Relaxed structures from a DFT study of the fcc Cu(111) / L10 TiAl(101) junction

They can include metastable forms and reference structures, such as a clean host or a free molecule. Learned potentials proposed many of the starting structures, and made any amorphous part.

The stack (Al35Cu90Ti35), relaxed in r2SCAN under constraints:
160
Lattice="7.5356 0 0 -0.0919 13.0646 0 0 0 33" pbc="T T F"
Cu 0.032 1.458 6.5
Cu 2.544 1.458 6.5
Cu 5.055 1.458 6.5
Cu 1.272 3.635 6.5
Cu 3.784 3.635 6.5
Cu 6.296 3.635 6.5
Cu 0.001 5.813 6.5
Cu 2.513 5.813 6.5
Cu 5.025 5.813 6.5
Cu 1.242 7.99 6.5
Cu 3.754 7.99 6.5
Cu 6.265 7.99 6.5
Cu -0.03 10.167 6.5
Cu 2.482 10.167 6.5
Cu 4.994 10.167 6.5
Cu 1.211 12.345 6.5
Cu 3.723 12.345 6.5
Cu 6.235 12.345 6.5
Cu 1.284 0.731 8.573
Cu 3.796 0.731 8.573
Cu 6.308 0.731 8.573
Cu 0.013 2.908 8.573
Cu 2.525 2.908 8.573
Cu 5.037 2.908 8.573
Cu 1.254 5.086 8.573
Cu 3.766 5.086 8.573
Cu 6.277 5.086 8.573
Cu -0.018 7.263 8.573
Cu 2.494 7.263 8.573
Cu 5.006 7.263 8.573
Cu 1.223 9.44 8.573
Cu 3.735 9.44 8.573
Cu 6.247 9.44 8.573
Cu -0.048 11.618 8.573
Cu 2.464 11.618 8.573
Cu 4.976 11.618 8.573
Cu 0.013 0.012 10.63
Cu 2.531 0.013 10.622
Cu 5.058 0.009 10.625
Cu 1.253 2.191 10.645
Cu 3.774 2.178 10.643
Cu 6.283 2.18 10.646
Cu -0.007 4.359 10.643
Cu 2.511 4.365 10.649
Cu 5.013 4.352 10.629
Cu 1.237 6.533 10.64
Cu 3.745 6.543 10.643
Cu 6.253 6.538 10.632
Cu 2.469 8.704 10.626
Cu 1.196 10.887 10.631
Cu 3.721 10.892 10.616
Cu 6.228 10.888 10.65
Cu -0.042 8.705 10.653
Cu 4.98 8.716 10.652
Cu 2.468 10.142 12.648
Cu 3.712 12.359 12.636
Cu 5.02 1.436 12.73
Cu 2.482 1.473 12.711
Cu 7.524 1.465 12.737
Cu 3.758 3.601 12.729
Cu 6.264 3.62 12.697
Cu 1.265 3.665 12.722
Cu -0.029 5.833 12.69
Cu 2.505 5.83 12.736
Cu 4.981 5.787 12.682
Cu 1.209 7.977 12.737
Cu 3.704 8.004 12.738
Cu 6.205 7.985 12.729
Cu -0.054 10.146 12.726
Cu 4.966 10.177 12.731
Cu 6.214 12.339 12.732
Cu 1.156 12.365 12.653
Cu 2.449 11.624 14.562
Cu 6.257 5.084 14.707
Cu 1.181 0.681 14.848
Cu 3.658 0.738 14.763
Cu 5.082 2.827 14.821
Cu 0.057 2.989 14.782
Cu 3.749 4.959 14.821
Cu 1.227 5.22 14.793
Cu 4.888 7.172 14.769
Cu 7.402 7.35 14.828
Cu 1.308 9.444 14.802
Cu 6.209 9.467 14.847
Cu -0.028 11.542 14.8
Cu 4.916 11.71 14.809
Cu 6.279 0.718 14.869
Cu 2.479 2.893 14.916
Cu 2.463 7.285 14.913
Cu 3.772 9.488 14.872
Al 1.971 1.408 17.024
Al 4.029 3.259 17.004
Al 0.824 6.931 17.017
Ti 5.657 7.912 17.049
Al 2.877 8.804 17.037
Al 5.065 10.642 16.983
Ti 2.369 11.624 17.002
Al 7.219 12.608 16.977
Ti 4.638 0.412 17.055
Ti 6.734 2.287 17.056
Ti 1.354 4.151 17.074
Al 6.18 5.11 17.081
Ti 3.49 6.049 17.09
Ti 0.206 9.772 17.052
Al 6.248 0.716 19.316
Ti 3.555 1.657 19.315
Al 0.851 2.581 19.319
Ti 5.682 3.524 19.313
Al 2.992 4.452 19.327
Ti 0.292 5.39 19.323
Al 5.135 6.328 19.33
Ti 2.427 7.254 19.337
Al 7.273 8.186 19.318
Ti 4.561 9.116 19.303
Al 1.865 10.058 19.304
Ti 6.693 11 19.288
Al 4.001 11.905 19.299
Ti 1.314 12.864 19.282
Al 3.058 0.046 21.613
Ti 0.365 0.978 21.616
Al 5.204 1.917 21.624
Ti 2.505 2.848 21.624
Al 7.341 3.78 21.625
Ti 4.644 4.716 21.623
Al 1.946 5.648 21.631
Ti 6.787 6.585 21.625
Al 4.089 7.519 21.628
Ti 1.389 8.451 21.624
Al 6.225 9.386 21.615
Ti 3.527 10.312 21.614
Al 0.828 11.252 21.611
Ti 5.661 12.181 21.612
Ti 4.712 0.321 23.923
Al 2.014 1.254 23.923
Ti 6.851 2.187 23.923
Al 4.154 3.12 23.923
Ti 1.456 4.054 23.923
Al 6.293 4.987 23.923
Ti 3.596 5.92 23.923
Al 0.898 6.853 23.923
Ti 5.736 7.786 23.923
Al 3.038 8.719 23.923
Ti 0.34 9.653 23.923
Al 5.178 10.586 23.923
Ti 2.48 11.519 23.923
Al 7.317 12.452 23.923
Al 6.355 0.597 26.229
Ti 3.657 1.53 26.229
Al 0.959 2.463 26.229
Ti 5.797 3.396 26.229
Al 3.099 4.329 26.229
Ti 0.401 5.263 26.229
Al 5.239 6.196 26.229
Ti 2.541 7.129 26.229
Al 7.379 8.062 26.229
Ti 4.681 8.995 26.229
Al 1.983 9.929 26.229
Ti 6.821 10.862 26.229
Al 4.123 11.795 26.229
Ti 1.425 12.728 26.229

The stack (Al35Cu90Ti35), relaxed in r2SCAN under constraints:
160
Lattice="7.5356 0 0 -0.0919 13.0646 0 0 0 33" pbc="T T F"
Cu 0.032 1.458 6.5
Cu 2.544 1.458 6.5
Cu 5.055 1.458 6.5
Cu 1.272 3.635 6.5
Cu 3.784 3.635 6.5
Cu 6.296 3.635 6.5
Cu 0.001 5.813 6.5
Cu 2.513 5.813 6.5
Cu 5.025 5.813 6.5
Cu 1.242 7.99 6.5
Cu 3.754 7.99 6.5
Cu 6.265 7.99 6.5
Cu -0.03 10.167 6.5
Cu 2.482 10.167 6.5
Cu 4.994 10.167 6.5
Cu 1.211 12.345 6.5
Cu 3.723 12.345 6.5
Cu 6.235 12.345 6.5
Cu 1.284 0.731 8.573
Cu 3.796 0.731 8.573
Cu 6.308 0.731 8.573
Cu 0.013 2.908 8.573
Cu 2.525 2.908 8.573
Cu 5.037 2.908 8.573
Cu 1.254 5.086 8.573
Cu 3.766 5.086 8.573
Cu 6.277 5.086 8.573
Cu -0.018 7.263 8.573
Cu 2.494 7.263 8.573
Cu 5.006 7.263 8.573
Cu 1.223 9.44 8.573
Cu 3.735 9.44 8.573
Cu 6.247 9.44 8.573
Cu -0.048 11.618 8.573
Cu 2.464 11.618 8.573
Cu 4.976 11.618 8.573
Cu 0.023 0.005 10.632
Cu 2.544 0.004 10.617
Cu 5.054 0.002 10.648
Cu 1.26 2.193 10.627
Cu 3.782 2.182 10.632
Cu 6.278 2.19 10.628
Cu -0.012 4.368 10.639
Cu 2.504 4.357 10.647
Cu 5.011 4.356 10.643
Cu 1.247 6.546 10.639
Cu 3.743 6.535 10.631
Cu 6.258 6.539 10.635
Cu -0.036 8.711 10.638
Cu 2.474 8.722 10.645
Cu 4.978 8.721 10.637
Cu 1.201 10.88 10.625
Cu 3.712 10.893 10.655
Cu 6.225 10.887 10.657
Cu 1.202 12.31 12.643
Cu 2.511 1.462 12.653
Cu 5.033 1.46 12.73
Cu 7.51 1.49 12.664
Cu 3.746 3.605 12.731
Cu 6.263 3.646 12.725
Cu 1.22 3.652 12.724
Cu 0.009 5.847 12.689
Cu 2.496 5.788 12.734
Cu 4.994 5.801 12.68
Cu 1.228 8.007 12.732
Cu 3.704 7.979 12.699
Cu 6.22 8.012 12.686
Cu -0.06 10.145 12.736
Cu 2.443 10.174 12.743
Cu 4.949 10.175 12.745
Cu 6.228 12.342 12.73
Cu 3.711 12.36 12.72
Cu 1.21 0.693 14.581
Cu 6.352 5.184 14.719
Cu 4.939 7.233 14.716
Cu 6.302 0.695 14.828
Cu 3.714 0.85 14.789
Cu 2.39 2.894 14.792
Cu 3.821 4.99 14.798
Cu 2.444 7.171 14.839
Cu 7.453 7.396 14.764
Cu 3.664 9.39 14.81
Cu 0.039 11.574 14.794
Cu 2.53 11.677 14.822
Cu 4.985 11.677 14.85
Cu 5.053 2.92 14.858
Cu 7.478 2.889 14.884
Cu 1.237 5.089 14.899
Cu 1.227 9.445 14.911
Cu 6.141 9.494 14.865
Ti 1.417 0.923 17.006
Al 6.241 1.887 16.995
Ti 3.56 2.771 17.05
Al 0.882 3.729 17.016
Ti 5.652 4.639 17.034
Al 2.956 5.616 16.983
Al 7.283 9.301 17.032
Al 1.793 11.139 17.045
Al 4.005 12.99 16.976
Ti 0.3 6.493 17.07
Al 5.163 7.503 17.067
Ti 2.435 8.388 17.093
Ti 4.574 10.265 17.063
Ti 6.668 12.137 17.062
Ti 5.717 0.289 19.296
Al 3.031 1.197 19.302
Ti 0.34 2.145 19.291
Al 5.18 3.074 19.311
Ti 2.481 4.014 19.303
Al 7.313 4.929 19.31
Ti 4.615 5.888 19.292
Al 1.927 6.801 19.326
Ti 6.771 7.742 19.33
Al 4.076 8.681 19.333
Ti 1.366 9.603 19.341
Al 6.208 10.543 19.322
Ti 3.49 11.473 19.304
Al 0.799 12.412 19.306
Al 7.391 0.541 21.614
Ti 4.69 1.473 21.613
Al 1.994 2.404 21.612
Ti 6.836 3.332 21.615
Al 4.138 4.274 21.617
Ti 1.436 5.202 21.619
Al 6.274 6.133 21.62
Ti 3.58 7.07 21.619
Al 0.883 8.002 21.633
Ti 5.725 8.939 21.628
Al 3.026 9.873 21.629
Ti 0.325 10.805 21.625
Al 5.16 11.74 21.618
Ti 2.462 12.669 21.614
Ti 1.508 0.81 23.923
Al 6.346 1.743 23.923
Ti 3.648 2.676 23.923
Al 0.95 3.609 23.923
Ti 5.788 4.542 23.923
Al 3.09 5.476 23.923
Ti 0.392 6.409 23.923
Al 5.23 7.342 23.923
Ti 2.532 8.275 23.923
Al 7.37 9.208 23.923
Ti 4.672 10.142 23.923
Al 1.974 11.075 23.923
Ti 6.812 12.008 23.923
Al 4.114 12.941 23.923
Ti 5.849 0.152 26.229
Al 3.151 1.086 26.229
Ti 0.453 2.019 26.229
Al 5.291 2.952 26.229
Ti 2.593 3.885 26.229
Al 7.431 4.818 26.229
Ti 4.733 5.752 26.229
Al 2.035 6.685 26.229
Ti 6.873 7.618 26.229
Al 4.175 8.551 26.229
Ti 1.477 9.484 26.229
Al 6.315 10.417 26.229
Ti 3.617 11.351 26.229
Al 0.92 12.284 26.229

The stack (Al35Cu90Ti35), relaxed in r2SCAN under constraints:
160
Lattice="7.5356 0 0 -0.0919 13.0646 0 0 0 33" pbc="T T F"
Cu 0.032 1.458 6.5
Cu 2.544 1.458 6.5
Cu 5.055 1.458 6.5
Cu 1.272 3.635 6.5
Cu 3.784 3.635 6.5
Cu 6.296 3.635 6.5
Cu 0.001 5.813 6.5
Cu 2.513 5.813 6.5
Cu 5.025 5.813 6.5
Cu 1.242 7.99 6.5
Cu 3.754 7.99 6.5
Cu 6.265 7.99 6.5
Cu -0.03 10.167 6.5
Cu 2.482 10.167 6.5
Cu 4.994 10.167 6.5
Cu 1.211 12.345 6.5
Cu 3.723 12.345 6.5
Cu 6.235 12.345 6.5
Cu 1.284 0.731 8.573
Cu 3.796 0.731 8.573
Cu 6.308 0.731 8.573
Cu 0.013 2.908 8.573
Cu 2.525 2.908 8.573
Cu 5.037 2.908 8.573
Cu 1.254 5.086 8.573
Cu 3.766 5.086 8.573
Cu 6.277 5.086 8.573
Cu -0.018 7.263 8.573
Cu 2.494 7.263 8.573
Cu 5.006 7.263 8.573
Cu 1.223 9.44 8.573
Cu 3.735 9.44 8.573
Cu 6.247 9.44 8.573
Cu -0.048 11.618 8.573
Cu 2.464 11.618 8.573
Cu 4.976 11.618 8.573
Cu 3.773 2.179 10.644
Cu 6.288 2.179 10.619
Cu 0.003 4.362 10.622
Cu 2.505 4.362 10.638
Cu 5.014 4.369 10.626
Cu 1.231 6.533 10.641
Cu 3.733 6.548 10.631
Cu 6.255 6.541 10.641
Cu -0.041 8.711 10.639
Cu 2.468 8.715 10.639
Cu 4.991 8.722 10.64
Cu 1.195 10.898 10.63
Cu 3.717 10.893 10.635
Cu 6.235 10.902 10.642
Cu 4.953 13.059 10.634
Cu 0.017 0.01 10.652
Cu 2.529 0.004 10.654
Cu 1.266 2.18 10.653
Cu 6.28 3.635 12.635
Cu 5.033 1.418 12.678
Cu -0.003 1.473 12.729
Cu 2.52 1.458 12.742
Cu 1.264 3.645 12.721
Cu 3.761 3.649 12.694
Cu -0.04 5.801 12.709
Cu 2.479 5.815 12.731
Cu 4.956 5.848 12.686
Cu 1.205 7.958 12.705
Cu 3.736 8.02 12.705
Cu 6.232 7.983 12.741
Cu -0.059 10.145 12.711
Cu 2.44 10.189 12.669
Cu 5 10.196 12.7
Cu 3.68 12.344 12.732
Cu 1.146 12.352 12.725
Cu 6.199 12.353 12.755
Cu 5.08 2.842 14.638
Cu 6.119 5.076 14.679
Cu 1.253 9.357 14.724
Cu 3.737 9.587 14.697
Cu 1.252 0.787 14.834
Cu 2.551 2.91 14.832
Cu 0.001 3.029 14.775
Cu 1.199 5.157 14.844
Cu 7.478 7.211 14.835
Cu 2.56 7.299 14.794
Cu 7.398 11.509 14.829
Cu 2.317 11.659 14.793
Cu 3.8 0.742 14.869
Cu 6.369 0.734 14.885
Cu 3.698 5.039 14.856
Cu 4.958 7.285 14.906
Cu 6.222 9.39 14.869
Cu 4.911 11.687 14.872
Al 5.235 0.425 17.041
Al 7.383 2.242 17.025
Ti 4.688 3.27 17.028
Al 2.026 4.17 16.967
Ti 6.901 5.1 17.026
Al 4.182 6.083 17.022
Al 6.309 7.919 16.998
Ti 3.599 8.819 17.039
Al 0.885 9.838 17.026
Al 3.113 11.653 17.045
Ti 2.57 1.394 17.072
Ti 1.446 6.969 17.051
Ti 5.755 10.703 17.1
Ti 0.371 12.592 17.072
Ti 6.91 0.729 19.324
Al 4.218 1.676 19.316
Ti 1.502 2.609 19.302
Al 6.347 3.529 19.299
Ti 3.648 4.479 19.294
Al 0.959 5.393 19.309
Ti 5.803 6.335 19.3
Al 3.097 7.265 19.311
Ti 0.397 8.213 19.301
Al 5.236 9.119 19.319
Ti 2.545 10.076 19.301
Al 7.392 11.005 19.333
Ti 4.69 11.932 19.347
Al 1.998 12.868 19.328
Ti 3.736 0.065 21.629
Al 1.036 0.997 21.623
Ti 5.873 1.928 21.618
Al 3.173 2.865 21.617
Ti 0.472 3.796 21.613
Al 5.311 4.727 21.612
Ti 2.614 5.658 21.615
Al 7.453 6.596 21.616
Ti 4.756 7.521 21.618
Al 2.058 8.46 21.617
Ti 6.893 9.394 21.618
Al 4.195 10.321 21.626
Ti 1.505 11.26 21.622
Al 6.343 12.195 21.634
Al 5.382 0.329 23.922
Ti 2.684 1.262 23.922
Al -0.014 2.195 23.922
Ti 4.824 3.128 23.922
Al 2.126 4.061 23.922
Ti 6.964 4.995 23.922
Al 4.266 5.928 23.922
Ti 1.568 6.861 23.922
Al 6.406 7.794 23.922
Ti 3.708 8.727 23.922
Al 1.01 9.66 23.922
Ti 5.848 10.594 23.922
Al 3.15 11.527 23.922
Ti 0.452 12.46 23.922
Ti 7.025 0.604 26.227
Al 4.327 1.538 26.227
Ti 1.629 2.471 26.227
Al 6.467 3.404 26.227
Ti 3.769 4.337 26.227
Al 1.071 5.27 26.227
Ti 5.909 6.204 26.227
Al 3.211 7.137 26.227
Ti 0.514 8.07 26.227
Al 5.351 9.003 26.227
Ti 2.653 9.936 26.227
Al -0.044 10.87 26.227
Ti 4.793 11.803 26.227
Al 2.095 12.736 26.227

The stack (Al35Cu89Ti35), relaxed in r2SCAN under constraints:
159
Lattice="7.5356 0 0 -0.0919 13.0646 0 0 0 33" pbc="T T F"
Cu 0.032 1.458 6.5
Cu 2.544 1.458 6.5
Cu 5.055 1.458 6.5
Cu 1.272 3.635 6.5
Cu 3.784 3.635 6.5
Cu 6.296 3.635 6.5
Cu 0.001 5.813 6.5
Cu 2.513 5.813 6.5
Cu 5.025 5.813 6.5
Cu 1.242 7.99 6.5
Cu 3.754 7.99 6.5
Cu 6.265 7.99 6.5
Cu -0.03 10.167 6.5
Cu 2.482 10.167 6.5
Cu 4.994 10.167 6.5
Cu 1.211 12.345 6.5
Cu 3.723 12.345 6.5
Cu 6.235 12.345 6.5
Cu 1.284 0.731 8.573
Cu 3.796 0.731 8.573
Cu 6.308 0.731 8.573
Cu 0.013 2.908 8.573
Cu 2.525 2.908 8.573
Cu 5.037 2.908 8.573
Cu 1.254 5.086 8.573
Cu 3.766 5.086 8.573
Cu 6.277 5.086 8.573
Cu -0.018 7.263 8.573
Cu 2.494 7.263 8.573
Cu 5.006 7.263 8.573
Cu 1.223 9.44 8.573
Cu 3.735 9.44 8.573
Cu 6.247 9.44 8.573
Cu -0.048 11.618 8.573
Cu 2.464 11.618 8.573
Cu 4.976 11.618 8.573
Cu 0.022 0.004 10.633
Cu 2.541 0.014 10.64
Cu 1.268 2.186 10.634
Cu 3.772 2.196 10.634
Cu 6.281 2.186 10.623
Cu -0.011 4.353 10.644
Cu 2.498 4.37 10.64
Cu 5.011 4.363 10.642
Cu 3.749 6.54 10.635
Cu 6.263 6.53 10.642
Cu -0.035 8.71 10.648
Cu 2.473 8.716 10.642
Cu 4.992 8.706 10.639
Cu 1.192 10.899 10.637
Cu 3.711 10.883 10.635
Cu 6.218 10.88 10.637
Cu 4.95 13.061 10.618
Cu 1.237 6.539 10.655
Cu 5.003 1.436 12.658
Cu -0.002 1.483 12.669
Cu 2.531 1.484 12.72
Cu 1.243 3.637 12.727
Cu 6.236 3.635 12.713
Cu 3.734 3.664 12.723
Cu -0.008 5.794 12.714
Cu 2.511 5.839 12.729
Cu 5.007 5.826 12.716
Cu 1.235 7.995 12.739
Cu 3.713 7.981 12.701
Cu 6.255 7.97 12.73
Cu 4.942 10.123 12.723
Cu 2.416 10.179 12.703
Cu 7.455 10.17 12.72
Cu 3.695 12.306 12.706
Cu 6.195 12.323 12.672
Cu 1.203 12.378 12.701
Cu 6.265 0.729 14.665
Cu 4.92 2.811 14.747
Cu -0.011 11.724 14.747
Cu 3.763 0.591 14.788
Cu 1.245 0.876 14.768
Cu 7.43 2.996 14.804
Cu 1.372 5.111 14.781
Cu 3.82 5.143 14.827
Cu 6.259 5.128 14.819
Cu 0.066 7.175 14.768
Cu 4.889 7.35 14.781
Cu 1.08 9.407 14.82
Cu 3.526 9.376 14.752
Cu 6.195 9.404 14.833
Cu 5.017 11.515 14.784
Cu 2.501 2.937 14.882
Cu 2.416 11.586 14.875
Ti 2.425 7.292 16.47
Al 5.115 6.279 16.926
Al 7.284 8.25 16.902
Al 1.971 10.108 16.949
Al 6.277 0.757 17.028
Ti 3.575 1.701 17.044
Al 0.905 2.581 16.97
Ti 5.74 3.56 17.008
Al 2.958 4.463 16.975
Ti 0.278 5.437 17.004
Ti 4.607 9.13 17.002
Ti 6.722 10.99 17.008
Al 4.015 11.978 16.959
Ti 1.345 12.857 17.031
Ti 1.406 8.485 19.134
Al 1.959 5.723 19.186
Ti 6.738 6.652 19.217
Al 4.051 7.529 19.176
Al 3.075 0.102 19.273
Ti 0.379 1.038 19.267
Al 5.218 1.963 19.272
Ti 2.511 2.921 19.27
Al 7.365 3.841 19.258
Ti 4.674 4.72 19.273
Al 6.237 9.422 19.251
Ti 3.538 10.374 19.257
Al 0.842 11.277 19.256
Ti 5.676 12.236 19.254
Ti 6.858 2.243 21.55
Ti 3.599 5.958 21.511
Al 0.908 6.896 21.518
Ti 5.735 7.824 21.544
Al 3.037 8.749 21.524
Ti 0.357 9.676 21.534
Ti 4.728 0.355 21.56
Al 2.026 1.293 21.565
Al 4.164 3.158 21.566
Ti 1.474 4.092 21.56
Al 6.31 5.036 21.553
Al 5.193 10.62 21.556
Ti 2.491 11.558 21.56
Al 7.331 12.485 21.558
Al 6.372 0.625 23.85
Ti 3.674 1.558 23.85
Al 0.976 2.492 23.85
Ti 5.814 3.425 23.85
Al 3.116 4.358 23.85
Ti 0.418 5.291 23.85
Al 5.256 6.224 23.85
Ti 2.558 7.158 23.85
Al 7.396 8.091 23.85
Ti 4.698 9.024 23.85
Al 2 9.957 23.85
Ti 6.838 10.89 23.85
Al 4.14 11.824 23.85
Ti 1.442 12.757 23.85
Ti 0.48 0.901 26.155
Al 5.317 1.834 26.155
Ti 2.62 2.768 26.155
Al 7.457 3.701 26.155
Ti 4.759 4.634 26.155
Al 2.062 5.567 26.155
Ti 6.899 6.5 26.155
Al 4.202 7.433 26.155
Ti 1.504 8.367 26.155
Al 6.341 9.3 26.155
Ti 3.644 10.233 26.155
Al 0.946 11.166 26.155
Ti 5.783 12.099 26.155
Al 3.086 13.033 26.155

The stack (Al35Cu89Ti35), relaxed in r2SCAN under constraints:
159
Lattice="7.5356 0 0 -0.0919 13.0646 0 0 0 33" pbc="T T F"
Cu 0.032 1.458 6.5
Cu 2.544 1.458 6.5
Cu 5.055 1.458 6.5
Cu 1.272 3.635 6.5
Cu 3.784 3.635 6.5
Cu 6.296 3.635 6.5
Cu 0.001 5.813 6.5
Cu 2.513 5.813 6.5
Cu 5.025 5.813 6.5
Cu 1.242 7.99 6.5
Cu 3.754 7.99 6.5
Cu 6.265 7.99 6.5
Cu -0.03 10.167 6.5
Cu 2.482 10.167 6.5
Cu 4.994 10.167 6.5
Cu 1.211 12.345 6.5
Cu 3.723 12.345 6.5
Cu 6.235 12.345 6.5
Cu 1.284 0.731 8.573
Cu 3.796 0.731 8.573
Cu 6.308 0.731 8.573
Cu 0.013 2.908 8.573
Cu 2.525 2.908 8.573
Cu 5.037 2.908 8.573
Cu 1.254 5.086 8.573
Cu 3.766 5.086 8.573
Cu 6.277 5.086 8.573
Cu -0.018 7.263 8.573
Cu 2.494 7.263 8.573
Cu 5.006 7.263 8.573
Cu 1.223 9.44 8.573
Cu 3.735 9.44 8.573
Cu 6.247 9.44 8.573
Cu -0.048 11.618 8.573
Cu 2.464 11.618 8.573
Cu 4.976 11.618 8.573
Cu 0.02 0.006 10.649
Cu 1.27 2.181 10.644
Cu 3.774 2.18 10.628
Cu 6.297 2.184 10.612
Cu 0.003 4.369 10.624
Cu 2.493 4.376 10.63
Cu 5.012 4.368 10.616
Cu 1.227 6.54 10.646
Cu 3.734 6.548 10.639
Cu 6.252 6.533 10.636
Cu -0.042 8.71 10.633
Cu 4.99 8.72 10.641
Cu 1.198 10.891 10.644
Cu 3.718 10.883 10.648
Cu 6.224 10.897 10.647
Cu 2.442 13.061 10.65
Cu 4.954 13.052 10.631
Cu 2.467 8.718 10.65
Cu 5.05 1.423 12.639
Cu 3.723 3.67 12.644
Cu 6.281 3.654 12.629
Cu 2.53 1.439 12.714
Cu 0.015 1.472 12.716
Cu 1.251 3.643 12.719
Cu -0.04 5.804 12.726
Cu 4.958 5.832 12.698
Cu 2.463 5.854 12.747
Cu 1.196 8.004 12.71
Cu 3.736 8.031 12.711
Cu 6.235 7.958 12.718
Cu -0.065 10.131 12.701
Cu 2.427 10.175 12.727
Cu 4.989 10.174 12.749
Cu 1.157 12.335 12.727
Cu 3.692 12.315 12.738
Cu 6.208 12.344 12.754
Cu 5.005 2.913 14.541
Cu 1.266 0.748 14.826
Cu 3.897 0.718 14.785
Cu 6.368 0.778 14.844
Cu 2.539 2.836 14.781
Cu 7.48 3.012 14.785
Cu 1.221 5.09 14.845
Cu 3.644 5.063 14.836
Cu 6.125 5.1 14.759
Cu 0.045 7.204 14.793
Cu 2.492 7.479 14.773
Cu 6.276 9.3 14.815
Cu 3.689 9.607 14.789
Cu 7.428 11.451 14.785
Cu 2.344 11.676 14.818
Cu 4.939 7.265 14.874
Cu 4.988 11.633 14.892
Al 1.214 9.454 16.411
Al 0.15 1.946 16.946
Al 2.307 3.923 16.947
Al 6.545 7.636 16.943
Al 5.492 0.112 17.007
Ti 2.82 1.098 17.026
Ti 4.997 2.938 16.974
Ti 7.165 4.777 17.029
Al 4.51 5.779 16.987
Ti 1.741 6.653 17.007
Ti 3.886 8.519 17.036
Al 3.37 11.313 16.962
Ti 0.659 12.275 17.026
Ti 6.051 10.425 17.062
Ti 1.775 2.322 19.249
Ti 3.94 4.186 19.246
Ti 0.674 7.952 19.192
Ti 2.778 9.777 19.217
Ti 7.175 0.43 19.267
Al 4.482 1.374 19.266
Al 6.621 3.222 19.263
Al 1.245 5.112 19.274
Ti 6.093 6.057 19.266
Al 3.373 6.969 19.272
Al 5.507 8.838 19.279
Al 0.119 10.717 19.277
Ti 4.939 11.626 19.293
Al 2.263 12.572 19.277
Al 1.305 0.704 21.568
Ti 6.145 1.634 21.565
Al 3.447 2.571 21.562
Ti 0.747 3.507 21.563
Al 5.589 4.435 21.562
Ti 2.898 5.36 21.569
Al 0.202 6.313 21.559
Ti 5.029 7.228 21.573
Al 2.327 8.166 21.551
Ti 7.166 9.098 21.553
Al 4.46 10.026 21.569
Ti 1.772 10.965 21.56
Al 6.611 11.898 21.573
Ti 3.911 12.835 21.574
Al 5.655 0.037 23.867
Ti 2.957 0.97 23.867
Al 0.259 1.904 23.867
Ti 5.097 2.837 23.867
Al 2.399 3.77 23.867
Ti 7.237 4.703 23.867
Al 4.539 5.636 23.867
Ti 1.841 6.57 23.867
Al 6.679 7.503 23.867
Ti 3.981 8.436 23.867
Al 1.283 9.369 23.867
Ti 6.121 10.302 23.867
Al 3.423 11.235 23.867
Ti 0.725 12.169 23.867
Ti 7.298 0.313 26.173
Al 4.601 1.246 26.173
Ti 1.903 2.179 26.173
Al 6.74 3.113 26.173
Ti 4.043 4.046 26.173
Al 1.345 4.979 26.173
Ti 6.182 5.912 26.173
Al 3.485 6.845 26.173
Ti 0.787 7.779 26.173
Al 5.625 8.712 26.173
Ti 2.927 9.645 26.173
Al 0.229 10.578 26.173
Ti 5.067 11.511 26.173
Al 2.369 12.445 26.173
